Relaxed structures from a DFT study of SiH2N(CH3)2 adsorbed on Mo(110)

They can include metastable forms and reference structures, such as a clean host or a free molecule. Learned potentials proposed many of the starting structures, and made any amorphous part.

A slab (C2H8Mo64NSi), relaxed in rev-vdW-DF2 with the first 32 atoms held:
76
Lattice="10.9074 0 0 -3.6358 10.2836 0 0 0 25" pbc="T T F"
Mo 0 0 6
Mo 2.727 0 6
Mo 5.454 0 6
Mo 8.181 0 6
Mo -0.909 2.571 6
Mo 1.818 2.571 6
Mo 4.545 2.571 6
Mo 7.272 2.571 6
Mo -1.818 5.142 6
Mo 0.909 5.142 6
Mo 3.636 5.142 6
Mo 6.363 5.142 6
Mo -2.727 7.713 6
Mo 0 7.713 6
Mo 2.727 7.713 6
Mo 5.454 7.713 6
Mo 0.909 1.285 8.226
Mo 3.636 1.285 8.226
Mo 6.363 1.285 8.226
Mo 9.089 1.285 8.226
Mo 0 3.856 8.226
Mo 2.727 3.856 8.226
Mo 5.454 3.856 8.226
Mo 8.181 3.856 8.226
Mo -0.909 6.427 8.226
Mo 1.818 6.427 8.226
Mo 4.545 6.427 8.226
Mo 7.272 6.427 8.226
Mo -1.818 8.998 8.226
Mo 0.909 8.998 8.226
Mo 3.636 8.998 8.226
Mo 6.363 8.998 8.226
Mo -0.885 2.592 10.429
Mo 2.718 7.691 10.44
Mo 2.725 0.003 10.457
Mo 8.17 0.014 10.457
Mo 10.904 0.003 10.465
Mo 1.82 2.571 10.456
Mo 4.561 2.562 10.469
Mo 7.283 2.571 10.468
Mo -1.819 5.143 10.468
Mo 0.915 5.147 10.467
Mo 3.637 5.139 10.458
Mo 6.361 5.145 10.456
Mo -0.003 7.714 10.469
Mo 5.447 7.721 10.464
Mo 8.177 7.717 10.464
Mo 1.83 10.278 10.476
Mo 0.904 1.27 12.61
Mo 3.609 1.287 12.592
Mo 9.1 1.28 12.616
Mo -0.007 3.836 12.594
Mo 2.719 3.855 12.598
Mo 5.443 3.888 12.598
Mo 8.179 3.861 12.595
Mo -0.907 6.421 12.601
Mo 1.817 6.421 12.595
Mo 4.558 6.409 12.604
Mo 7.268 6.437 12.602
Mo -1.825 8.997 12.606
Mo 0.886 8.993 12.583
Mo 3.651 8.968 12.639
Mo 6.391 8.99 12.621
Mo 6.298 1.339 12.73
H 3.574 9.04 14.505
Si 7.963 0.234 14.615
N 6.407 1.187 15.007
H 1.525 9.763 15.237
H 7.541 2.959 15.311
C 5.333 0.459 15.706
H 4.392 1.037 15.664
C 6.667 2.444 15.738
H 5.793 3.115 15.667
H 8.561 0.005 15.98
H 5.603 0.299 16.768
H 6.867 2.232 16.805

A slab (C2H8Mo64NSi), relaxed in rev-vdW-DF2 with the first 32 atoms held:
76
Lattice="10.9074 0 0 -3.6358 10.2836 0 0 0 25" pbc="T T F"
Mo 0 0 6
Mo 2.727 0 6
Mo 5.454 0 6
Mo 8.181 0 6
Mo -0.909 2.571 6
Mo 1.818 2.571 6
Mo 4.545 2.571 6
Mo 7.272 2.571 6
Mo -1.818 5.142 6
Mo 0.909 5.142 6
Mo 3.636 5.142 6
Mo 6.363 5.142 6
Mo -2.727 7.713 6
Mo 0 7.713 6
Mo 2.727 7.713 6
Mo 5.454 7.713 6
Mo 0.909 1.285 8.226
Mo 3.636 1.285 8.226
Mo 6.363 1.285 8.226
Mo 9.089 1.285 8.226
Mo 0 3.856 8.226
Mo 2.727 3.856 8.226
Mo 5.454 3.856 8.226
Mo 8.181 3.856 8.226
Mo -0.909 6.427 8.226
Mo 1.818 6.427 8.226
Mo 4.545 6.427 8.226
Mo 7.272 6.427 8.226
Mo -1.818 8.998 8.226
Mo 0.909 8.998 8.226
Mo 3.636 8.998 8.226
Mo 6.363 8.998 8.226
Mo 4.536 10.266 10.446
Mo 2.728 0.002 10.452
Mo 5.45 0 10.463
Mo 10.901 0.003 10.47
Mo 1.802 2.583 10.474
Mo 4.548 2.571 10.451
Mo 7.271 2.554 10.459
Mo 9.992 2.584 10.471
Mo -1.801 5.147 10.462
Mo 3.635 5.139 10.465
Mo 6.367 5.142 10.457
Mo 0.912 5.151 10.452
Mo -2.726 7.714 10.456
Mo 0.002 7.717 10.463
Mo 2.724 7.714 10.471
Mo 5.457 7.713 10.464
Mo 0.958 1.255 12.584
Mo 3.652 1.288 12.598
Mo 6.339 1.295 12.595
Mo 2.739 3.87 12.582
Mo 5.458 3.859 12.607
Mo 8.138 3.9 12.622
Mo -0.907 6.431 12.588
Mo 1.824 6.436 12.604
Mo 4.546 6.428 12.603
Mo 7.263 6.445 12.613
Mo -1.816 8.994 12.6
Mo 0.905 9 12.604
Mo 3.632 8.992 12.596
Mo 6.372 8.979 12.609
Mo 9.101 1.256 12.652
Mo 0.007 3.849 12.735
H 9.364 1.262 14.544
Si 9.15 2.884 14.68
H 0.808 1.458 14.996
N -0.019 3.433 14.995
H 1.919 2.752 15.547
H -0.672 5.395 15.494
C 0.872 2.409 15.565
C 0.054 4.645 15.843
H 1.063 5.083 15.78
H 8.539 2.931 16.056
H 0.581 2.174 16.607
H -0.17 4.392 16.895

A slab (C2H8Mo64NSi), relaxed in rev-vdW-DF2 with the first 32 atoms held:
76
Lattice="10.9074 0 0 -3.6358 10.2836 0 0 0 25" pbc="T T F"
Mo 0 0 6
Mo 2.727 0 6
Mo 5.454 0 6
Mo 8.181 0 6
Mo -0.909 2.571 6
Mo 1.818 2.571 6
Mo 4.545 2.571 6
Mo 7.272 2.571 6
Mo -1.818 5.142 6
Mo 0.909 5.142 6
Mo 3.636 5.142 6
Mo 6.363 5.142 6
Mo -2.727 7.713 6
Mo 0 7.713 6
Mo 2.727 7.713 6
Mo 5.454 7.713 6
Mo 0.909 1.285 8.226
Mo 3.636 1.285 8.226
Mo 6.363 1.285 8.226
Mo 9.089 1.285 8.226
Mo 0 3.856 8.226
Mo 2.727 3.856 8.226
Mo 5.454 3.856 8.226
Mo 8.181 3.856 8.226
Mo -0.909 6.427 8.226
Mo 1.818 6.427 8.226
Mo 4.545 6.427 8.226
Mo 7.272 6.427 8.226
Mo -1.818 8.998 8.226
Mo 0.909 8.998 8.226
Mo 3.636 8.998 8.226
Mo 6.363 8.998 8.226
Mo 2.751 0.02 10.432
Mo 0.02 0.006 10.466
Mo -0.909 2.571 10.456
Mo 1.817 2.573 10.467
Mo 4.549 2.577 10.466
Mo 7.273 2.571 10.458
Mo 0.905 5.142 10.462
Mo 3.634 5.142 10.469
Mo 6.358 5.13 10.452
Mo 9.075 5.153 10.465
Mo -0.004 7.716 10.467
Mo 2.727 7.715 10.458
Mo 5.462 7.696 10.471
Mo 8.17 7.719 10.467
Mo 1.82 10.281 10.456
Mo 4.549 10.28 10.46
Mo 0.905 1.293 12.604
Mo 3.624 1.271 12.59
Mo 6.361 1.281 12.598
Mo 9.074 1.316 12.607
Mo 2.727 3.849 12.609
Mo 5.441 3.839 12.594
Mo 8.18 3.835 12.595
Mo -0.002 3.864 12.599
Mo -0.894 6.428 12.612
Mo 1.808 6.424 12.601
Mo 4.528 6.42 12.587
Mo -1.783 8.986 12.626
Mo 0.921 8.987 12.616
Mo 3.604 9.006 12.613
Mo 6.286 9.051 12.643
Mo 7.29 6.376 12.697
H 6.201 8.966 14.512
Si 7.766 8.404 14.659
N 7.334 6.629 14.969
H 5.232 6.932 15.15
H -1.525 6.121 15.276
H 8.221 4.817 15.651
H 5.821 5.324 15.685
C 8.391 5.906 15.707
C 6.05 6.402 15.666
H -2.942 8.933 16.06
H 6.099 6.779 16.706
H 8.397 6.218 16.769

A slab (C2H8Mo64NSi), relaxed in rev-vdW-DF2 with the first 32 atoms held:
76
Lattice="10.9074 0 0 -3.6358 10.2836 0 0 0 25" pbc="T T F"
Mo 0 0 6
Mo 2.727 0 6
Mo 5.454 0 6
Mo 8.181 0 6
Mo -0.909 2.571 6
Mo 1.818 2.571 6
Mo 4.545 2.571 6
Mo 7.272 2.571 6
Mo -1.818 5.142 6
Mo 0.909 5.142 6
Mo 3.636 5.142 6
Mo 6.363 5.142 6
Mo -2.727 7.713 6
Mo 0 7.713 6
Mo 2.727 7.713 6
Mo 5.454 7.713 6
Mo 0.909 1.285 8.226
Mo 3.636 1.285 8.226
Mo 6.363 1.285 8.226
Mo 9.089 1.285 8.226
Mo 0 3.856 8.226
Mo 2.727 3.856 8.226
Mo 5.454 3.856 8.226
Mo 8.181 3.856 8.226
Mo -0.909 6.427 8.226
Mo 1.818 6.427 8.226
Mo 4.545 6.427 8.226
Mo 7.272 6.427 8.226
Mo -1.818 8.998 8.226
Mo 0.909 8.998 8.226
Mo 3.636 8.998 8.226
Mo 6.363 8.998 8.226
Mo 4.567 2.587 10.444
Mo 8.173 7.688 10.443
Mo 2.722 0.015 10.454
Mo 5.455 0 10.462
Mo 8.181 0.005 10.46
Mo -0.9 2.568 10.468
Mo 1.833 2.587 10.454
Mo 7.274 2.569 10.458
Mo -1.814 5.137 10.457
Mo 0.906 5.146 10.457
Mo 3.635 5.145 10.47
Mo 6.367 5.147 10.468
Mo -0.006 7.719 10.465
Mo 2.724 7.719 10.466
Mo 5.45 7.717 10.473
Mo -3.627 10.272 10.474
Mo 3.675 1.3 12.59
Mo 6.374 1.272 12.615
Mo 9.061 1.29 12.621
Mo 5.441 3.845 12.598
Mo -0.018 3.898 12.622
Mo 2.715 3.873 12.599
Mo 8.172 3.853 12.597
Mo -0.889 6.388 12.61
Mo 1.811 6.447 12.608
Mo 4.551 6.418 12.608
Mo 7.263 6.42 12.592
Mo -1.805 8.938 12.645
Mo 0.926 8.998 12.631
Mo 3.614 9.002 12.611
Mo 6.334 9.001 12.589
Mo 0.835 1.355 12.68
Si 2.254 0.304 14.471
H 0.75 1.187 14.514
H -1.987 9.009 14.486
N 2.632 0.431 16.141
H -0.183 8.775 16.23
H 1.946 2.419 16.271
C 2.585 1.716 16.823
C -0.17 9.717 16.796
H 3.593 2.164 16.916
H 0.88 10.056 16.878
H 2.168 1.591 17.838
H -0.548 9.515 17.813

A slab (C2H8Mo64NSi), relaxed in rev-vdW-DF2 with the first 32 atoms held:
76
Lattice="10.9074 0 0 -3.6358 10.2836 0 0 0 25" pbc="T T F"
Mo 0 0 6
Mo 2.727 0 6
Mo 5.454 0 6
Mo 8.181 0 6
Mo -0.909 2.571 6
Mo 1.818 2.571 6
Mo 4.545 2.571 6
Mo 7.272 2.571 6
Mo -1.818 5.142 6
Mo 0.909 5.142 6
Mo 3.636 5.142 6
Mo 6.363 5.142 6
Mo -2.727 7.713 6
Mo 0 7.713 6
Mo 2.727 7.713 6
Mo 5.454 7.713 6
Mo 0.909 1.285 8.226
Mo 3.636 1.285 8.226
Mo 6.363 1.285 8.226
Mo 9.089 1.285 8.226
Mo 0 3.856 8.226
Mo 2.727 3.856 8.226
Mo 5.454 3.856 8.226
Mo 8.181 3.856 8.226
Mo -0.909 6.427 8.226
Mo 1.818 6.427 8.226
Mo 4.545 6.427 8.226
Mo 7.272 6.427 8.226
Mo -1.818 8.998 8.226
Mo 0.909 8.998 8.226
Mo 3.636 8.998 8.226
Mo 6.363 8.998 8.226
Mo 4.552 2.595 10.443
Mo 8.159 7.697 10.444
Mo 5.445 0.012 10.474
Mo 10.906 0 10.461
Mo -0.906 2.565 10.466
Mo 1.823 2.565 10.465
Mo 7.275 2.567 10.473
Mo -1.817 5.139 10.47
Mo 0.912 5.138 10.457
Mo 3.632 5.146 10.457
Mo 6.358 5.137 10.468
Mo -0.015 7.696 10.455
Mo 2.718 7.715 10.468
Mo 5.451 7.715 10.458
Mo -0.904 10.268 10.454
Mo 4.544 10.278 10.46
Mo 0.892 1.286 12.63
Mo 3.623 1.346 12.644
Mo 6.392 1.283 12.589
Mo 9.111 1.282 12.611
Mo 0.007 3.837 12.608
Mo 2.707 3.896 12.61
Mo 5.462 3.864 12.591
Mo 8.175 3.866 12.608
Mo -0.898 6.411 12.6
Mo 1.836 6.386 12.622
Mo 4.553 6.432 12.597
Mo 7.284 6.438 12.598
Mo -1.858 8.983 12.589
Mo 3.664 8.994 12.621
Mo 6.35 9.012 12.614
Mo 0.982 8.928 12.681
H 3.811 1.276 14.484
H 1.061 9.092 14.517
Si -0.437 9.982 14.47
N -0.827 9.862 16.138
H 1.983 1.517 16.201
H -0.133 7.878 16.294
C 1.97 0.581 16.777
C -0.785 8.582 16.83
H 0.92 0.241 16.858
H -1.792 8.13 16.909
H 2.342 0.796 17.794
H -0.386 8.717 17.85
